Relaxed surfaces of Cs2AgTaS4 (Fddd)

Miller indices refer to the conventional cell with roughly a = 6.0 Å, b = 14.1 Å, c = 24.6 Å. A slab's termination, or an adsorbate's site, needn't be the most stable one. Unless it was free, the lattice is the bulk crystal's, which may come from another functional.

A (011) slab (4 Ag, 8 Cs, 16 S and 4 Ta atoms), relaxed in r2SCAN+rVV10:
32
Lattice="5.9539 0 0 0 14.061 0 0 0 26.833" pbc="T T F"
Cs 0.389 2.204 8.387
Cs 2.588 9.234 8.387
S 0.887 6.024 8.544
S 2.09 13.054 8.544
S 3.4 3.557 9.749
S 5.531 10.587 9.749
Ta 2.146 5.383 10.333
Ag 5.117 5.38 10.306
Ta 0.831 12.413 10.333
Ag 3.814 12.41 10.306
S 5.487 0.124 11.007
S 3.444 7.155 11.007
S 0.848 4.782 12.121
S 2.129 11.812 12.121
Cs 2.383 1.542 12.541
Cs 0.594 8.573 12.541
Cs 3.571 5.518 14.292
Cs 5.36 12.549 14.292
S 5.106 2.279 14.712
S 3.825 9.309 14.712
S 0.467 6.937 15.826
S 2.51 13.967 15.826
Ag 0.837 1.681 16.527
Ta 3.808 1.678 16.5
Ag 2.14 8.711 16.527
Ta 5.123 8.708 16.5
S 2.554 3.504 17.084
S 0.423 10.535 17.084
S 5.067 1.037 18.289
S 3.864 8.068 18.289
Cs 5.565 4.857 18.446
Cs 3.366 11.887 18.446

A (001) slab (2 Ag, 4 Cs, 8 S and 2 Ta atoms), relaxed in r2SCAN+rVV10:
16
Lattice="5.9539 0 0 2.977 7.0154 0 0 0 25.8936" pbc="T T F"
Cs 2.233 1.754 8.242
S 5.02 3.902 8.559
S 8.376 6.622 8.559
Ta 3.721 5.262 9.86
Ag 6.698 5.262 9.912
S 2.448 3.904 11.203
S 4.994 6.619 11.203
Cs 5.21 1.754 11.638
Cs 3.721 5.262 14.256
S 3.937 0.396 14.69
S 6.483 3.112 14.69
Ag 2.233 1.754 15.982
Ta 5.21 1.754 16.033
S 0.554 0.394 17.335
S 3.911 3.114 17.335
Cs 6.698 5.262 17.651

A (111) slab (4 Ag, 8 Cs, 16 S and 4 Ta atoms), relaxed in r2SCAN+rVV10 with the first 12 atoms held:
32
Lattice="7.6209 0 0 1.1629 12.4903 0 0 0 25.8147" pbc="T T F"
Ta 0.742 2.371 10.902
S 6.455 9.841 11.525
S 6.62 3.527 11.834
Cs 0.742 6.647 11.864
Ag 4.553 8.315 12.239
S 1.482 0.696 12.277
S 2.65 9.389 13.537
Ag 7.2 1.77 13.576
Cs 3.39 3.438 13.951
S 5.133 6.559 13.981
S 5.298 0.244 14.29
Ta 3.39 7.714 14.913
Ag 1.786 2.901 8.325
S 5.121 10.747 8.28
S 7.288 7.698 8.63
Cs 5.47 4.864 8.762
S 7.53 1.481 8.921
Ta 5.651 8.967 9.538
Cs 1.797 10.477 9.533
S 3.805 7.62 9.912
S 2.534 3.804 10.466
Cs 4.616 0.547 10.823
Cs 7.137 9.539 14.992
S 1.599 6.282 15.349
S 0.327 2.465 15.903
Ta 6.102 1.118 16.277
Cs 3.498 12.098 16.282
S 4.223 8.604 16.894
Cs 6.283 5.222 17.052
S 4.465 2.387 17.184
Ag 2.347 7.184 17.49
S 7.795 11.828 17.535

A (121) slab (10 Ag, 20 Cs, 40 S and 10 Ta atoms), relaxed in r2SCAN+rVV10 with the first 38 atoms held:
80
Lattice="12.5443 0 0 -2.8259 18.1844 0 0 0 29.7681" pbc="T T F"
S 8.516 1.147 12.514
Ta 3.136 4.06 12.653
Ag 8.702 8.606 12.653
Ag 1.723 13.152 12.653
Ta 7.289 17.698 12.653
S 4.735 2.427 12.792
S 0.027 15.037 12.82
S 4.125 6.095 13.002
S 9.594 10.893 13.307
Cs 1.828 0.175 13.455
Cs 7.393 4.721 13.455
Cs 3.738 9.784 14.082
Cs 9.303 14.33 14.082
S 1.537 3.612 14.229
S 7.006 8.41 14.535
S 6.396 12.079 14.745
S 8.278 17.653 14.717
Ag 9.408 1.353 14.884
Ag 2.43 5.899 14.884
Ta 7.995 10.445 14.884
Ta 1.017 14.992 14.884
S 2.615 13.358 15.023
S 0.734 7.785 15.051
S 2.006 17.027 15.233
S 10.301 3.641 15.539
Cs -0.292 11.107 15.687
Cs 5.274 15.653 15.687
Cs 4.444 2.531 16.313
Cs 10.01 7.077 16.313
S -0.582 14.544 16.461
S 7.713 1.158 16.766
S 8.984 10.4 16.948
S 7.103 4.826 16.977
Ta 8.702 3.193 17.115
Ta 1.723 7.739 17.115
Ag 7.289 12.285 17.115
Ag 0.31 16.831 17.115
S 3.322 6.106 17.254
S 0.895 11.05 8.408
Ag -0.129 8.95 8.754
S 11.338 6.865 8.946
Cs 5.286 6.781 9.659
S 8.271 5.1 9.964
S 8.189 8.794 10.139
Cs 10.489 11.613 10.13
Ta 9.512 6.92 10.359
Ta 2.094 11.216 10.376
Ag 4.011 2.519 10.451
S 2.194 4.137 10.527
S 3.736 9.673 10.517
S 3.049 13.284 10.499
Cs 6.196 12.105 11.241
S 8.943 18.102 11.194
Cs 11.24 3.356 11.529
Cs 1.03 7.384 11.688
Cs 3.22 16.805 11.793
S 0.686 10.849 12.151
S 6.388 15.628 12.291
S 10.287 6.666 12.517
S 1.551 0.586 17.252
S 2.624 9.809 17.477
S 8.326 14.588 17.617
Cs 5.792 8.632 17.975
Cs 7.982 18.053 18.08
Cs 0.598 3.896 18.239
Cs 2.815 13.332 18.527
S 0.069 7.335 18.574
S 9.643 3.115 19.241
Ag 7.827 4.734 19.317
S 5.963 12.153 19.269
S 5.276 15.764 19.251
Ta 2.326 0.333 19.409
Ta 6.918 14.221 19.392
Cs -1.477 13.824 19.638
S 0.823 16.643 19.629
S 3.567 2.153 19.804
Cs 6.552 0.471 20.109
S 0.499 0.387 20.822
Ag 9.141 16.487 21.014
S 8.117 14.387 21.36

A (101) slab (8 Ag, 16 Cs, 32 S and 8 Ta atoms), relaxed in r2SCAN+rVV10 with the first 20 atoms held:
64
Lattice="12.5443 0 0 0 14.0308 0 0 0 28.1836" pbc="T T F"
Ag 9.408 1.754 12.646
Ta 3.136 5.262 12.646
Ta 9.408 8.769 12.646
Ag 3.136 12.277 12.646
S 1.537 3.913 13.578
S 7.809 10.118 13.578
Cs 7.393 5.262 13.686
Cs 1.121 8.769 13.686
S 7.713 0.405 13.974
S 1.44 13.625 13.974
S 4.125 6.61 14.21
S 10.397 7.421 14.21
Cs 4.444 1.754 14.498
Cs 10.716 12.277 14.498
S 10.301 3.102 14.606
S 4.028 10.929 14.606
Ta 8.702 1.754 15.538
Ag 2.43 5.262 15.538
Ag 8.702 8.769 15.538
Ta 2.43 12.277 15.538
S 9.35 0.317 8.228
S 3.078 13.714 8.228
Cs 6.144 1.539 8.668
Cs 12.416 12.492 8.668
S 11.971 2.861 8.959
S 5.698 11.17 8.959
Ta 10.26 1.668 9.787
Ta 3.987 12.363 9.787
Ag 3.605 5.194 9.851
Ag 9.877 8.837 9.851
S 8.628 3.075 10.647
S 2.356 10.956 10.647
Cs 1.809 1.53 10.993
Cs 8.081 12.501 10.993
S 2.073 6.62 11.095
S 8.345 7.41 11.095
S 11.125 0.293 11.45
S 4.853 13.737 11.45
S 4.733 3.922 11.607
Cs 11.355 5.098 11.601
Cs 5.082 8.933 11.601
S 11.006 10.109 11.607
Cs 0.483 1.918 16.582
S 7.104 3.093 16.577
S 0.832 10.937 16.577
Cs 6.755 12.113 16.582
S 0.713 6.722 16.734
S 6.985 7.309 16.734
S 9.765 0.395 17.088
S 3.493 13.636 17.088
Cs 10.029 5.486 17.191
Cs 3.757 8.545 17.191
S 3.21 3.94 17.536
S 9.482 10.09 17.536
Ag 8.233 1.822 18.333
Ag 1.961 12.209 18.333
Ta 1.578 5.347 18.397
Ta 7.85 8.683 18.397
S 12.412 4.155 19.224
S 6.139 9.876 19.224
Cs 5.694 5.477 19.516
Cs 11.966 8.554 19.516
S 2.488 6.698 19.956
S 8.76 7.333 19.956

A (131) slab (6 Ag, 12 Cs, 24 S and 6 Ta atoms), relaxed in r2SCAN+rVV10 with the first 16 atoms held:
48
Lattice="11.3568 0 0 2.3411 12.3239 0 0 0 28.6263" pbc="T T F"
Ag 10.037 10.546 12.949
S 7.873 11.866 13.133
S 12.201 11.861 13.163
Cs 4.358 12.238 13.205
S 11.531 5.604 13.793
Ta 2.017 4.247 13.859
Cs 7.696 5.938 14.114
S 3.86 5.524 14.321
S 5.853 8.995 14.305
Cs 2.017 8.581 14.513
S 9.539 8.915 14.833
Ta 7.696 10.272 14.768
Cs 5.355 2.282 15.422
S 1.84 2.653 15.493
S 8.869 2.658 15.463
Ag 11.033 3.973 15.677
S 7.064 3.256 8.292
Ag 8.849 1.892 9.012
S 10.564 0.397 9.618
Cs 5.798 0.438 9.88
S 5.01 5.882 9.972
Ta 6.815 4.511 10.216
Cs 12.24 6.642 10.397
S 10.424 9.878 10.485
S 8.641 5.777 10.641
Cs 6.733 8.699 10.876
Ta 12.356 10.994 11.041
S 2.751 9.579 11.076
S 2.188 3.208 11.837
S 6.526 3.095 12.007
Ag 4.38 4.523 12.007
Cs 10.007 2.824 12.201
Cs 11.062 11.695 16.425
Ag 5.333 9.997 16.619
S 3.187 11.424 16.619
S 7.525 11.311 16.789
Ta 8.713 3.526 17.585
S 6.962 4.94 17.551
Cs 2.98 5.82 17.75
S 12.429 8.742 17.985
S 10.645 4.641 18.142
Cs 8.83 7.877 18.229
Ta 2.898 10.008 18.411
Cs 1.573 1.757 18.746
S 4.703 8.638 18.654
S 8.165 1.798 19.008
Ag 9.88 0.303 19.615
S 2.649 11.263 20.335

A (133) slab (8 Ag, 16 Cs, 32 S and 8 Ta atoms), relaxed in r2SCAN+rVV10 with the first 26 atoms held:
64
Lattice="11.3568 0 0 -4.3336 13.3766 0 0 0 30.8843" pbc="T T F"
Ag -0.324 5.43 12.51
Cs 2.017 10.181 12.643
S 5.853 10.636 12.556
S -1.818 10.415 13.042
Ta -3.661 11.739 13.348
Ta 8.692 4.671 14.186
S 6.849 5.995 14.492
Cs 3.013 6.229 14.891
S -0.822 5.775 14.978
Ag 5.355 10.98 15.023
Cs 0.672 2.355 15.156
S 4.187 2.706 15.298
S 8.515 2.693 15.325
S -3.838 12.188 15.586
S 3.191 12.2 15.559
Cs -0.324 12.539 15.729
Ag 6.351 3.913 15.861
S 1.17 9.119 15.906
Cs -2.665 8.664 15.993
S 4.857 8.899 16.392
Ta 3.013 10.222 16.699
Ta 4.01 3.155 17.536
S 2.167 4.478 17.842
Cs 9.688 4.713 18.242
S 5.853 4.258 18.329
Ag 0.672 9.464 18.374
Cs 1.093 9.543 8.396
S 2.121 5.483 8.488
Ag 3.875 3.938 8.892
S 5.529 2.26 9.055
S -0.927 12.44 9.099
Cs 1.082 1.922 9.327
S 2.725 12.293 9.582
Ta 5.226 0.155 9.971
Ta 2.027 6.044 10.732
S 0.236 7.45 11.033
S 3.892 7.122 11.386
Cs 7.653 7.773 11.495
Ag -1.379 12.468 11.597
S 1.818 4.142 12.003
S 8.856 4.199 11.958
Cs 5.281 3.798 12.201
S 5.08 0.332 12.257
S 0.828 0.373 12.293
Cs 8.582 0.567 12.464
Cs 7.456 0.95 18.42
S 3.854 1.144 18.591
S 10.959 1.185 18.627
Cs 6.425 11.095 18.684
S 2.849 10.694 18.927
S -1.469 10.751 18.881
Ag 1.727 2.425 19.287
Cs 4.052 7.12 19.389
S 7.813 7.771 19.498
S 0.113 7.444 19.852
Ta -1.679 8.849 20.152
Ta 10.813 1.362 20.913
S 8.981 2.6 21.302
Cs -0.733 12.972 21.557
S 1.276 2.453 21.785
S 6.176 12.633 21.829
Ag -3.526 10.956 21.993
S -1.773 9.411 22.396
Cs -0.745 5.351 22.488

A (313) slab (12 Ag, 24 Cs, 48 S and 12 Ta atoms), relaxed in r2SCAN+rVV10 with the first 44 atoms held:
96
Lattice="12.5443 0 0 -0.7065 21.2439 0 0 0 29.1391" pbc="T T F"
S 0.027 0.566 12.12
S 5.69 18.281 12.205
Cs 3.031 2.777 12.345
S 8.888 4.128 12.269
Ag 7.289 9.869 12.421
Cs 11.546 16.96 12.496
Cs 8.597 20.546 12.823
Ag 1.017 6.394 12.898
S 11.962 12.135 13.05
Cs 5.274 13.485 12.974
S 1.909 19.225 13.114
S 8.278 15.696 13.199
S 2.006 14.892 13.309
Ta 7.289 2.919 13.376
S 5.593 8.714 13.92
Ta 0.31 20.687 13.853
S 11.865 7.91 14.03
S 5.69 4.381 14.115
S 8.181 11.471 14.179
Cs 2.325 10.121 14.255
Ag 6.582 17.212 14.331
Cs 11.546 3.06 14.406
Cs 8.597 6.646 14.733
Ag 0.31 13.737 14.808
Cs 4.568 20.829 14.884
S 1.909 5.325 15.024
S 11.256 19.478 14.96
S 8.278 1.796 15.109
S 2.006 0.992 15.219
Ta 6.582 10.262 15.286
Ta 0.31 6.787 15.763
S 4.887 16.057 15.83
S 11.159 15.254 15.94
S 4.983 11.725 16.025
S 7.475 18.815 16.089
Ag 6.582 3.312 16.241
Cs 1.618 17.464 16.165
Cs 10.84 10.404 16.316
Cs 7.891 13.989 16.643
Ag -0.396 21.081 16.718
Cs 4.568 6.929 16.794
S 11.256 5.578 16.87
S 1.202 12.668 16.934
S 7.571 9.139 17.019
S 1.007 7.119 8.344
S 7.274 7.779 8.272
Cs 4.063 9.051 8.502
S 9.885 10.408 8.626
Cs 10.343 6.048 8.976
Ag 1.454 12.862 9.195
S 3.637 4.721 9.465
Ta 8.172 9.354 9.618
Ta 1.913 6.018 10.09
S 6.304 15.341 10.091
S 6.526 10.86 10.245
S -0.01 14.528 10.201
S 8.988 17.974 10.424
Cs 3.241 16.723 10.534
Ag 7.747 2.734 10.59
Cs 9.152 13.217 10.686
Cs -0.283 9.408 10.816
S 0.285 4.742 11.14
S 2.582 11.877 11.122
Ag 0.998 20.342 11.129
Cs 5.978 6.398 11.265
Ta 7.326 16.844 11.436
S 2.751 7.646 11.522
S 9.028 8.244 11.473
Ta 0.988 13.361 11.949
S 6.275 1.367 11.973
S 1.323 8.339 17.166
Ta 5.905 17.589 17.19
S 4.848 2.06 17.617
S 11.115 1.462 17.667
Ta -0.434 14.106 17.703
Cs 1.621 3.308 17.874
S 7.314 4.964 17.999
Ag 5.895 10.608 18.01
S 4.31 19.073 18.017
Cs 7.882 0.298 18.323
Ag -0.148 6.972 18.55
Cs 10.285 17.733 18.453
Cs 3.651 14.227 18.606
S 10.448 12.976 18.715
S 6.902 16.422 18.938
S 0.367 20.09 18.894
Ta 5.686 3.688 19.049
S 0.588 15.609 19.048
Ta 11.971 0.352 19.521
S 3.961 4.985 19.674
Ag 5.438 18.088 19.944
Cs 9.8 3.658 20.163
S 9.552 20.542 20.513
Cs 3.536 0.655 20.637
S 6.591 2.587 20.795
S 0.325 1.927 20.867

A (023) slab (8 Ag, 16 Cs, 32 S and 8 Ta atoms), relaxed in r2SCAN+rVV10 with the first 30 atoms held:
64
Lattice="5.9539 0 0 2.977 32.2013 0 0 0 29.4541" pbc="T T F"
Cs 5.21 16.018 12.526
S 6.494 24.62 12.586
Ta 5.21 26.51 12.736
Ag 8.187 26.51 12.736
Cs 2.233 4.799 12.946
S 6.494 28.399 12.886
S 2.029 1.085 13.3
S 3.925 12.828 13.5
Cs 3.721 9.114 13.854
S 2.437 17.716 13.913
Ta 3.721 19.606 14.063
Ag 6.698 19.606 14.063
S 2.437 21.495 14.213
Cs 3.721 30.097 14.273
S 3.925 26.383 14.627
S 5.006 5.924 14.827
Cs 5.21 2.21 15.181
S 6.494 10.812 15.241
Ag 2.233 12.701 15.391
Ta 5.21 12.701 15.391
S 6.494 14.591 15.541
Cs 5.21 23.193 15.6
S 5.006 19.479 15.954
S 6.902 31.222 16.154
Cs 6.698 27.508 16.509
S 2.437 3.908 16.568
Ag 0.744 5.797 16.718
Ta 3.721 5.797 16.718
S 2.437 7.687 16.868
Cs 3.721 16.288 16.928
S 0.916 8.204 8.252
Cs 0.432 4.608 8.674
S 2.007 1.432 9.519
S 3.446 6.135 9.954
Cs 5.458 29.96 10.023
Ag 5.173 8.003 10.11
Ta 2.213 8.06 10.095
S 3.521 9.943 10.32
S 3.942 26.681 10.846
Cs 3.488 23.093 11.338
S 8.425 31.513 11.251
Ta 0.741 1.229 11.405
Ag 3.72 1.208 11.393
S 5.39 3.099 11.636
Cs 6.557 11.359 11.561
S 0.939 7.927 12.016
S 4.99 19.749 12.179
S 3.941 12.558 17.275
S 7.992 24.38 17.438
S 3.541 29.208 17.819
Cs 2.374 20.948 17.894
Ta 8.19 31.078 18.049
Cs 5.443 9.214 18.116
Ag 5.211 31.099 18.061
S 0.506 0.794 18.203
S 4.989 5.626 18.608
S 5.41 22.364 19.134
Ag 3.757 24.304 19.344
Cs 3.473 2.347 19.431
Ta 6.718 24.247 19.359
S 5.485 26.172 19.5
S 6.923 30.875 19.935
Cs 8.499 27.699 20.781
S 8.015 24.103 21.202

A (012) slab (6 Ag, 12 Cs, 24 S and 6 Ta atoms), relaxed in r2SCAN+rVV10 with the first 22 atoms held:
48
Lattice="5.9539 0 0 2.977 18.5838 0 0 0 31.6601" pbc="T T F"
S 2.437 14.763 12.501
S 3.925 9.867 12.79
Cs 2.233 1.841 13.389
Cs 3.721 6.241 13.671
S 5.006 16.799 14.27
S 6.494 11.903 14.559
Ag 2.233 10.011 14.68
Ta 5.21 10.011 14.68
S 6.494 8.12 14.802
S 5.006 3.223 15.09
Cs 3.721 13.781 15.689
Cs 8.187 18.182 15.971
S 3.925 10.156 16.57
S 2.437 5.259 16.859
Ag 0.744 3.368 16.98
Ta 3.721 3.368 16.98
S 2.437 1.476 17.102
S 6.902 15.163 17.39
Cs 5.21 7.137 17.989
Cs 6.698 11.538 18.271
S 5.006 3.512 18.87
S 3.517 17.199 19.159
S 0.902 4.531 8.292
Cs 0.419 1.065 9.16
Ta 2.207 4.65 10.129
S 3.52 6.536 10.079
Ag 5.167 4.591 10.176
S 3.436 2.717 10.258
S 4.957 16.603 10.484
Cs 6.567 8.174 11.087
Cs 5.417 13.117 11.516
S 0.938 4.797 12.052
S 8.361 18.565 12.343
Ta 3.7 16.678 12.383
Ag 6.682 16.677 12.352
S 3.547 13.397 19.317
Ag 5.226 15.286 19.308
Ta 8.208 15.284 19.277
S 2.039 8.582 19.608
Cs 3.514 0.262 20.144
Cs 2.364 5.205 20.573
S 6.951 15.36 21.177
S 5.495 10.661 21.402
Ta 6.724 8.729 21.532
Ag 3.764 8.788 21.484
S 5.411 6.843 21.581
Cs 2.558 12.314 22.501
S 2.075 8.848 23.368

A (122) slab (10 Ag, 20 Cs, 40 S and 10 Ta atoms), relaxed in r2SCAN+rVV10 with the first 34 atoms held:
80
Lattice="14.061 0 0 7.0003 17.0193 0 0 0 29.011" pbc="T T F"
Cs 8.498 10.504 12.313
Cs 9.064 4.255 12.444
S 3.438 6.356 12.703
S 12.777 4.365 12.837
Ag 12.296 6.858 12.91
Ta 15.796 15.368 12.91
S 8.314 0.557 13.275
Cs 12.028 0.952 13.377
S 7.092 7.076 13.409
Cs 2.033 3.213 13.507
S 13.969 14.109 13.475
S 5.747 3.609 13.609
Ta 5.265 5.817 13.974
Ag 8.765 14.327 13.974
S 8.284 16.821 14.047
S 17.623 14.829 14.181
Cs 11.998 16.93 14.44
Cs 12.564 10.681 14.571
S 6.938 12.782 14.83
Ta 12.296 4.776 15.037
S 16.278 10.791 14.964
Ag 15.796 13.285 15.037
S 11.814 6.984 15.402
Cs 15.528 7.379 15.504
S 10.593 13.503 15.536
S 10.469 3.517 15.602
Cs 5.533 9.64 15.634
S 9.247 10.035 15.736
Ag 5.265 3.734 16.101
Ta 8.765 12.244 16.101
S 4.784 6.228 16.174
S 14.123 4.237 16.308
Cs 8.498 6.338 16.567
Cs 9.064 0.089 16.698
Cs 8.853 8.589 8.301
S 13.016 8.369 8.471
S 17.138 10.677 8.631
Ag 15.027 9.616 8.658
S 6.753 11.151 8.977
S 5.47 7.725 9.246
Cs 16.128 6.486 9.642
Ta 5.009 9.931 9.676
Cs 12.204 14.43 10.367
S 16.167 14.965 10.649
S 14.002 0.114 10.667
Ta 12.447 8.833 10.665
Ag 8.312 0.222 10.845
S 11.968 11.016 10.947
Cs 19.619 13.828 11.098
S 3.637 0.443 11.241
S 10.558 7.638 11.192
S 9.01 14.121 11.459
Cs 15.628 11.472 11.699
Ag 5.295 7.844 11.778
Ta 8.725 16.395 11.808
S 4.841 10.345 11.932
S 14.197 8.314 12.053
S 3.364 2.279 16.958
S 12.72 0.248 17.079
Ag 12.266 2.749 17.233
Ta 15.836 11.216 17.203
Cs 8.933 16.14 17.312
S 15.552 13.491 17.552
S 7.003 2.954 17.819
S 13.924 10.149 17.771
Cs 19.004 13.784 17.913
S 12.594 16.596 18.064
Ag 9.249 10.371 18.166
Ta 5.114 1.759 18.346
S 17.62 10.479 18.344
S 8.394 12.647 18.362
Cs 12.357 13.181 18.644
Ta 12.552 0.662 19.335
Cs 15.494 4.106 19.369
S 12.091 2.868 19.765
S 17.809 16.461 20.034
Ag 2.534 0.976 20.353
S 7.423 16.935 20.38
S 4.545 2.224 20.54
Cs 8.708 2.004 20.71
